Relaxed structures: Pmn21 Cu3PSe4(010) on P-3m1 BaMg2P2(0001)

2 cells of Cu3PSe4(010) on 6 of BaMg2P2(0001), with [100] along [1-100]; the film is strained by +2.6% and −1.4% in the plane and −0.1% along its normal. The learned potential PET-MAD placed the film on the substrate, for up to three pairs of terminations. DFT then relaxed up to 6 Å on each side of the interface, with the rest of the substrate held and the rest of the film rigid, and the same atoms of each slab alone.

The interface (18 Ba, 48 Cu, 36 Mg, 52 P and 64 Se atoms), relaxed in r2SCAN+rVV10:
218
Lattice="0 7.5345 0 -13.0501 0 0 0 0 61.44" pbc="T T F"
Mg -10.881 1.257 6.957
Mg -6.531 1.257 6.957
Mg -2.181 1.257 6.957
Mg -8.706 5.025 6.957
Mg -4.356 5.025 6.957
Mg -0.006 5.025 6.957
P -8.704 2.511 7.508
P -4.354 2.511 7.508
P -0.004 2.511 7.508
P -10.879 6.279 7.508
P -6.529 6.279 7.508
P -2.179 6.279 7.508
Ba -13.049 0.003 9.689
Ba -8.699 0.003 9.689
Ba -4.349 0.003 9.689
Ba -10.874 3.77 9.689
Ba -6.524 3.77 9.689
Ba -2.174 3.77 9.689
P -10.875 1.256 11.775
P -6.525 1.256 11.775
P -2.175 1.256 11.775
P -8.7 5.023 11.775
P -4.35 5.023 11.775
P 0 5.023 11.775
Mg -8.7 2.511 12.533
Mg -4.35 2.511 12.533
Mg 0 2.511 12.533
Mg -10.875 6.279 12.533
Mg -6.525 6.279 12.533
Mg -2.175 6.279 12.533
Mg -10.875 1.256 14.391
Mg -6.525 1.256 14.391
Mg -2.175 1.256 14.391
Mg -8.7 5.023 14.391
Mg -4.35 5.023 14.391
Mg 0 5.023 14.391
P -8.7 2.511 15.15
P -4.35 2.511 15.15
P 0 2.511 15.15
P -10.875 6.279 15.15
P -6.525 6.279 15.15
P -2.175 6.279 15.15
Ba -8.7 0 17.251
Ba -4.35 0 17.251
Ba 0 0 17.251
Ba -10.875 3.767 17.251
Ba -6.525 3.767 17.251
Ba -2.175 3.767 17.251
P -10.875 1.256 19.353
P -6.525 1.256 19.353
P -2.175 1.256 19.353
P -8.7 5.023 19.353
P -4.35 5.023 19.353
P 0 5.023 19.353
Mg -8.7 2.511 20.112
Mg -4.35 2.511 20.112
Mg 0 2.511 20.112
Mg -10.875 6.279 20.112
Mg -6.525 6.279 20.112
Mg -2.175 6.279 20.112
Mg -10.875 1.256 21.969
Mg -6.525 1.256 21.969
Mg -2.175 1.256 21.969
Mg -8.7 5.023 21.969
Mg -4.35 5.023 21.969
Mg 0 5.023 21.969
P -8.7 2.511 22.728
P -4.35 2.511 22.728
P 0 2.511 22.728
P -10.875 6.279 22.728
P -6.525 6.279 22.728
P -2.175 6.279 22.728
Ba -10.878 3.773 24.845
Ba -6.519 3.772 24.82
Ba -2.183 3.777 24.825
Ba -13.041 7.522 24.818
Ba -8.723 7.526 24.808
Ba -4.333 7.532 24.805
P -10.896 1.259 26.827
P -2.145 1.258 26.759
P -8.702 5.018 26.913
P -4.362 5.028 26.917
P -6.523 1.264 26.974
P -0.02 5.015 27.183
Mg -8.806 2.526 27.642
Mg -6.533 6.173 27.618
Mg 0 2.353 27.679
Mg -4.174 2.574 27.7
Mg -2.316 6.407 27.677
Mg -10.772 6.391 27.76
Cu -6.283 1.109 29.084
Cu -0.134 4.903 29.319
Se -9.207 6.765 29.949
Se -2.74 2.892 30.068
Se -9.031 2.884 30.263
Se -2.491 6.67 30.34
Cu -0.228 6.897 30.927
Se -12.198 1.387 30.968
Cu -6.811 2.628 31.043
P -9.967 0.999 31.138
Se -5.62 0.623 31.224
P -3.357 1.09 31.2
Cu -9.801 4.936 31.321
Cu -3.502 4.71 31.423
Se -12.222 4.83 31.428
Se -5.893 4.774 31.354
Cu -0.126 1.033 33.162
Se -9.195 1 33.285
Cu -6.794 1.071 33.31
Se -2.558 1.084 33.305
P -6.675 4.816 33.443
P -0.196 4.793 33.486
Se -8.965 4.799 33.55
Se -2.478 4.816 33.583
Se -12.448 2.938 34.543
Cu -10.058 2.878 34.468
Cu -3.557 2.888 34.478
Se -12.472 6.673 34.54
Cu -10.091 6.692 34.481
Cu -3.532 6.776 34.461
Se -5.931 2.954 34.559
Se -5.92 6.673 34.551
Se -9.183 2.878 36.706
Se -2.658 2.878 36.706
Se -9.183 6.735 36.704
Se -2.658 6.735 36.704
Cu -6.783 2.955 36.794
Cu -0.258 2.955 36.794
Cu -6.781 6.659 36.796
Cu -0.256 6.659 36.796
Se -12.265 1.038 37.759
P -9.969 1.039 37.8
Se -5.74 1.038 37.759
P -3.444 1.039 37.8
Cu -9.97 4.808 37.938
Cu -3.445 4.808 37.938
Se -12.395 4.805 37.995
Se -5.87 4.805 37.995
Se -9.133 1.039 39.899
Se -2.608 1.039 39.899
Cu -6.71 1.038 39.95
Cu -0.185 1.038 39.95
Se -9.004 4.804 40.131
P -6.706 4.803 40.094
Se -2.479 4.804 40.131
P -0.181 4.803 40.094
Cu -10.045 2.893 41.097
Cu -3.52 2.893 41.097
Cu -10.042 6.718 41.096
Cu -3.517 6.718 41.096
Se -12.446 2.964 41.186
Se -5.921 2.964 41.186
Se -12.444 6.642 41.187
Se -5.919 6.642 41.187
Se -9.183 2.878 43.339
Se -2.658 2.878 43.339
Se -9.183 6.735 43.337
Se -2.658 6.735 43.337
Cu -6.783 2.955 43.427
Cu -0.258 2.955 43.427
Cu -6.781 6.659 43.429
Cu -0.256 6.659 43.429
Se -12.265 1.038 44.392
P -9.969 1.039 44.432
Se -5.74 1.038 44.392
P -3.444 1.039 44.432
Se -12.395 4.805 44.628
Cu -9.97 4.808 44.571
Se -5.87 4.805 44.628
Cu -3.445 4.808 44.571
Se -9.133 1.039 46.532
Se -2.608 1.039 46.532
Cu -6.71 1.038 46.583
Cu -0.185 1.038 46.583
P -6.706 4.803 46.727
P -0.181 4.803 46.727
Se -9.004 4.804 46.764
Se -2.479 4.804 46.764
Cu -10.045 2.893 47.73
Cu -3.52 2.893 47.73
Cu -10.042 6.718 47.728
Cu -3.517 6.718 47.728
Se -12.446 2.964 47.819
Se -5.921 2.964 47.819
Se -12.444 6.642 47.82
Se -5.919 6.642 47.82
Se -9.183 2.878 49.971
Se -2.658 2.878 49.971
Cu -6.794 6.637 50.049
Cu -0.269 6.637 50.049
Se -9.183 6.735 49.97
Se -2.658 6.735 49.97
Cu -6.794 2.977 50.052
Cu -0.269 2.977 50.052
Se -12.241 1.038 50.94
Se -5.716 1.038 50.94
P -9.953 1.039 51.007
P -3.428 1.039 51.007
Se -12.416 4.808 51.265
Se -5.891 4.808 51.265
Cu -9.983 4.81 51.416
Cu -3.458 4.81 51.416
Se -9.053 1.037 53.059
Se -2.528 1.037 53.059
Cu -13.024 1.046 53.194
Cu -6.499 1.046 53.194
P -6.72 4.809 53.39
P -0.195 4.809 53.39
Cu -10.378 2.89 53.592
Cu -3.853 2.89 53.592
Se -9.009 4.799 53.647
Se -2.484 4.799 53.647
Cu -10.368 6.707 53.585
Cu -3.843 6.707 53.585
Se -12.499 3.002 54.505
Se -5.974 3.002 54.505
Se -12.493 6.617 54.496
Se -5.968 6.617 54.496

The strained slab of Pmn21 Cu3PSe4(010) alone (48 Cu, 16 P and 64 Se atoms), relaxed in r2SCAN+rVV10:
128
Lattice="0 7.5345 0 -13.0501 0 0 0 0 38.4" pbc="T T F"
Se -9.229 2.873 6.995
Se -2.702 2.874 6.995
Se -9.23 6.746 6.993
Se -2.706 6.747 6.991
Se -12.246 1.034 7.817
Se -5.72 1.037 7.813
Cu -0.564 6.685 7.847
Cu -7.085 2.918 7.854
Cu -0.558 2.917 7.851
Cu -7.089 6.69 7.855
P -9.95 1.042 8.088
P -3.424 1.043 8.087
Cu -9.861 4.81 8.27
Cu -3.336 4.811 8.269
Se -12.327 4.805 8.391
Se -5.803 4.806 8.391
Cu -6.734 1.041 10.019
Cu -0.209 1.04 10.022
Se -9.153 1.041 10.219
Se -2.628 1.041 10.218
Se -8.998 4.807 10.517
P -6.7 4.807 10.457
Se -2.474 4.807 10.516
P -0.175 4.807 10.456
Cu -10.084 2.875 11.411
Cu -3.558 2.875 11.411
Cu -10.083 6.74 11.408
Cu -3.558 6.74 11.408
Se -12.47 2.91 11.474
Se -5.945 2.909 11.473
Se -12.47 6.705 11.474
Se -5.945 6.705 11.473
Se -9.18 2.879 13.642
Se -2.655 2.879 13.642
Se -9.18 6.736 13.641
Se -2.655 6.736 13.641
Cu -6.779 2.956 13.731
Cu -0.254 2.956 13.731
Cu -6.777 6.66 13.733
Cu -0.252 6.66 13.733
Se -12.262 1.038 14.696
P -9.966 1.039 14.736
Se -5.737 1.038 14.696
P -3.441 1.039 14.736
Se -12.392 4.806 14.932
Cu -9.967 4.809 14.874
Se -5.867 4.806 14.932
Cu -3.442 4.809 14.874
Se -9.13 1.04 16.836
Se -2.605 1.04 16.836
Cu -6.707 1.039 16.887
Cu -0.182 1.039 16.887
P -6.703 4.804 17.031
P -0.178 4.804 17.031
Se -9.001 4.805 17.068
Se -2.476 4.805 17.068
Cu -10.042 2.893 18.033
Cu -3.517 2.893 18.033
Cu -10.038 6.718 18.032
Cu -3.513 6.718 18.032
Se -12.442 2.965 18.123
Se -5.917 2.965 18.123
Se -12.441 6.643 18.123
Se -5.916 6.643 18.123
Se -9.18 2.879 20.275
Se -2.655 2.879 20.275
Se -9.18 6.736 20.274
Se -2.655 6.736 20.274
Cu -6.779 2.956 20.364
Cu -0.254 2.956 20.364
Cu -6.777 6.66 20.366
Cu -0.252 6.66 20.366
Se -12.262 1.038 21.329
Se -5.737 1.038 21.329
P -9.966 1.039 21.369
P -3.441 1.039 21.369
Cu -9.967 4.809 21.507
Cu -3.442 4.809 21.507
Se -12.392 4.806 21.565
Se -5.867 4.806 21.565
Se -9.13 1.04 23.469
Cu -6.707 1.039 23.52
Se -2.605 1.04 23.469
Cu -0.182 1.039 23.52
Se -9.001 4.805 23.701
P -6.703 4.804 23.663
Se -2.476 4.805 23.701
P -0.178 4.804 23.663
Cu -10.042 2.893 24.666
Cu -3.517 2.893 24.666
Cu -10.038 6.718 24.665
Cu -3.513 6.718 24.665
Se -12.442 2.965 24.756
Se -5.917 2.965 24.756
Se -12.441 6.643 24.756
Se -5.916 6.643 24.756
Se -9.18 2.879 26.908
Se -2.655 2.879 26.908
Se -9.18 6.736 26.907
Se -2.655 6.736 26.907
Cu -6.791 2.977 26.989
Cu -0.266 2.977 26.989
Cu -6.791 6.638 26.986
Cu -0.266 6.638 26.986
Se -12.238 1.038 27.877
P -9.95 1.04 27.943
Se -5.713 1.038 27.877
P -3.425 1.04 27.943
Se -12.413 4.809 28.201
Se -5.888 4.809 28.201
Cu -9.98 4.81 28.352
Cu -3.455 4.81 28.352
Se -9.05 1.037 29.996
Se -2.524 1.037 29.996
Cu -13.021 1.046 30.13
Cu -6.496 1.046 30.13
P -6.717 4.81 30.326
P -0.192 4.81 30.326
Cu -10.375 2.89 30.529
Cu -3.85 2.89 30.529
Cu -10.364 6.708 30.521
Cu -3.839 6.708 30.521
Se -9.006 4.8 30.584
Se -2.481 4.8 30.584
Se -12.496 3.002 31.441
Se -5.971 3.002 31.441
Se -12.49 6.617 31.432
Se -5.965 6.617 31.432
